Relaxed structures from a DFT study of GaMe3 adsorbed on bare NiSi(010), in the setting Pnma, whose b is the shortest axis

They can include metastable forms and reference structures, such as a clean host or a free molecule. Learned potentials proposed many of the starting structures, and made any amorphous part.

A slab (C3GaH9Ni40Si40), relaxed in rev-vdW-DF2 with the first 32 atoms held:
93
Lattice="10.2708 0 0 0 11.1947 0 0 0 28.252" pbc="T T F"
Si 4.219 0.472 5.045
Si 9.354 0.472 5.045
Si 1.651 2.326 5.045
Si 6.787 2.326 5.045
Ni 5.093 3.853 5.045
Ni 10.229 3.853 5.045
Ni 2.526 4.543 5.045
Ni 7.661 4.543 5.045
Si 4.219 6.07 5.045
Si 9.354 6.07 5.045
Si 1.651 7.924 5.045
Si 6.787 7.924 5.045
Ni 5.093 9.451 5.045
Ni 10.229 9.451 5.045
Ni 2.526 10.139 5.045
Ni 7.661 10.139 5.045
Ni 2.609 1.055 6.734
Ni 7.745 1.055 6.734
Ni 0.041 1.744 6.734
Ni 5.177 1.744 6.734
Si 3.484 3.271 6.734
Si 8.62 3.271 6.734
Si 0.916 5.125 6.734
Si 6.052 5.125 6.734
Ni 2.609 6.652 6.734
Ni 7.745 6.652 6.734
Ni 0.041 7.341 6.734
Ni 5.177 7.341 6.734
Si 3.484 8.869 6.734
Si 8.62 8.869 6.734
Si 0.916 10.723 6.734
Si 6.052 10.723 6.734
Si 4.16 0.437 8.368
Si 9.319 0.497 8.434
Si 1.626 2.306 8.429
Si 6.805 2.346 8.421
Ni 10.22 3.847 8.378
Ni 5.087 3.866 8.426
Ni 2.512 4.537 8.431
Ni 7.637 4.565 8.394
Si 4.204 6.058 8.41
Si 9.333 6.067 8.381
Si 1.646 7.907 8.411
Si 6.742 7.906 8.429
Ni 10.221 9.461 8.413
Ni 2.499 10.114 8.443
Ni 7.649 10.138 8.417
Ni 5.074 9.456 8.482
Ni 5.153 1.733 9.906
Si 8.658 3.318 10.013
Ni 0.05 7.325 10.042
Si 8.634 8.813 10.039
Ni 7.791 1.154 10.146
Ni 0.043 1.75 10.14
Si 3.491 3.242 10.074
Si 0.865 5.136 10.06
Ni 2.607 6.639 10.13
Ni 7.739 6.615 10.084
Ni 5.151 7.245 10.145
Si 3.441 8.768 10.116
Si 0.913 10.757 10.097
Si 6.069 10.868 10.089
Ni 2.609 1.065 10.156
Si 6.062 5.091 10.163
Ni 5.061 9.461 11.467
Ni 7.614 10.113 11.52
Ni 5.083 3.786 11.596
Ni 2.435 4.535 11.595
Si 6.79 8.023 11.644
Ni 10.163 9.462 11.597
Ni 2.462 10.086 11.613
Si 4.248 0.409 11.725
Ni 7.702 4.491 11.661
Si 9.309 0.355 11.808
Si 1.692 2.405 11.77
Ni 10.232 3.9 11.778
Si 9.338 6.087 11.76
Si 1.547 7.925 11.844
Si 4.231 5.894 11.887
Si 8.415 2.462 12.373
H 4.618 2.465 13.215
C 4.797 1.365 13.279
Ga 1.159 5.866 13.264
H 5.872 1.195 13.45
C 4.548 6.574 13.643
H 5.632 6.63 13.833
H 4.126 7.583 13.773
H 4.237 1.018 14.163
H 4.104 5.892 14.384
C 1.26 5.526 15.217
H 1.965 4.707 15.409
H 0.262 5.234 15.571
H 1.588 6.432 15.745

A slab (C3GaH9Ni40Si40), relaxed in vdW-DF2 with the first 32 atoms held:
93
Lattice="10.5823 0 0 0 11.5342 0 0 0 29.1088" pbc="T T F"
Si 4.347 0.486 5.198
Si 9.638 0.486 5.198
Si 1.701 2.396 5.198
Si 6.992 2.396 5.198
Ni 5.248 3.97 5.198
Ni 10.54 3.97 5.198
Ni 2.602 4.68 5.198
Ni 7.894 4.68 5.198
Si 4.347 6.254 5.198
Si 9.638 6.254 5.198
Si 1.701 8.164 5.198
Si 6.992 8.164 5.198
Ni 5.248 9.738 5.198
Ni 10.54 9.738 5.198
Ni 2.602 10.447 5.198
Ni 7.894 10.447 5.198
Ni 2.688 1.087 6.938
Ni 7.98 1.087 6.938
Ni 0.043 1.796 6.938
Ni 5.334 1.796 6.938
Si 3.59 3.37 6.938
Si 8.881 3.37 6.938
Si 0.944 5.28 6.938
Si 6.236 5.28 6.938
Ni 2.688 6.854 6.938
Ni 7.98 6.854 6.938
Ni 0.043 7.564 6.938
Ni 5.334 7.564 6.938
Si 3.59 9.138 6.938
Si 8.881 9.138 6.938
Si 0.944 11.048 6.938
Si 6.236 11.048 6.938
Si 4.271 0.432 8.586
Ni 10.541 3.992 8.631
Si 4.316 6.23 8.649
Si 9.602 6.232 8.617
Si 9.597 0.475 8.652
Si 1.67 2.401 8.672
Si 6.983 2.445 8.657
Ni 5.254 4.018 8.688
Ni 2.607 4.652 8.679
Ni 7.89 4.674 8.651
Si 1.684 8.168 8.652
Si 6.939 8.157 8.675
Ni 5.248 9.777 8.727
Ni 10.548 9.777 8.671
Ni 2.59 10.399 8.687
Ni 7.897 10.397 8.655
Ni 5.268 1.771 10.156
Ni 8.015 1.168 10.337
Si 8.931 3.334 10.306
Si 0.903 5.324 10.35
Ni 0.029 7.529 10.322
Si 8.906 9.049 10.337
Ni 0.045 1.773 10.385
Si 3.602 3.341 10.382
Ni 7.967 6.838 10.409
Ni 2.657 6.885 10.412
Ni 5.292 7.438 10.438
Si 3.56 9.009 10.396
Si 0.966 11.135 10.39
Si 6.239 11.241 10.391
Ni 2.676 1.148 10.495
Si 6.293 5.272 10.471
Ni 5.216 9.761 11.734
Ni 7.844 10.42 11.772
Ni 5.244 3.965 11.882
Ni 2.513 4.7 11.902
Ni 10.465 9.84 11.876
Ni 2.55 10.372 11.893
Si 4.355 0.378 12.047
Ni 7.966 4.526 11.963
Si 6.963 8.318 11.958
Si 9.474 0.421 12.109
Si 1.75 2.538 12.123
Ni 10.573 4.006 12.084
Si 9.616 6.184 12.069
Si 4.338 6.057 12.226
Si 1.529 8.237 12.172
Si 8.874 2.597 12.917
H 4.732 2.34 13.648
Ga 1.156 6.171 13.63
C 4.899 1.254 13.669
H 5.963 1.073 13.846
C 4.67 6.741 13.999
H 4.243 7.737 14.14
H 5.745 6.803 14.188
H 4.332 0.85 14.513
H 4.233 6.057 14.732
C 1.288 5.759 15.616
H 1.949 4.904 15.759
H 0.291 5.517 15.985
H 1.68 6.627 16.147
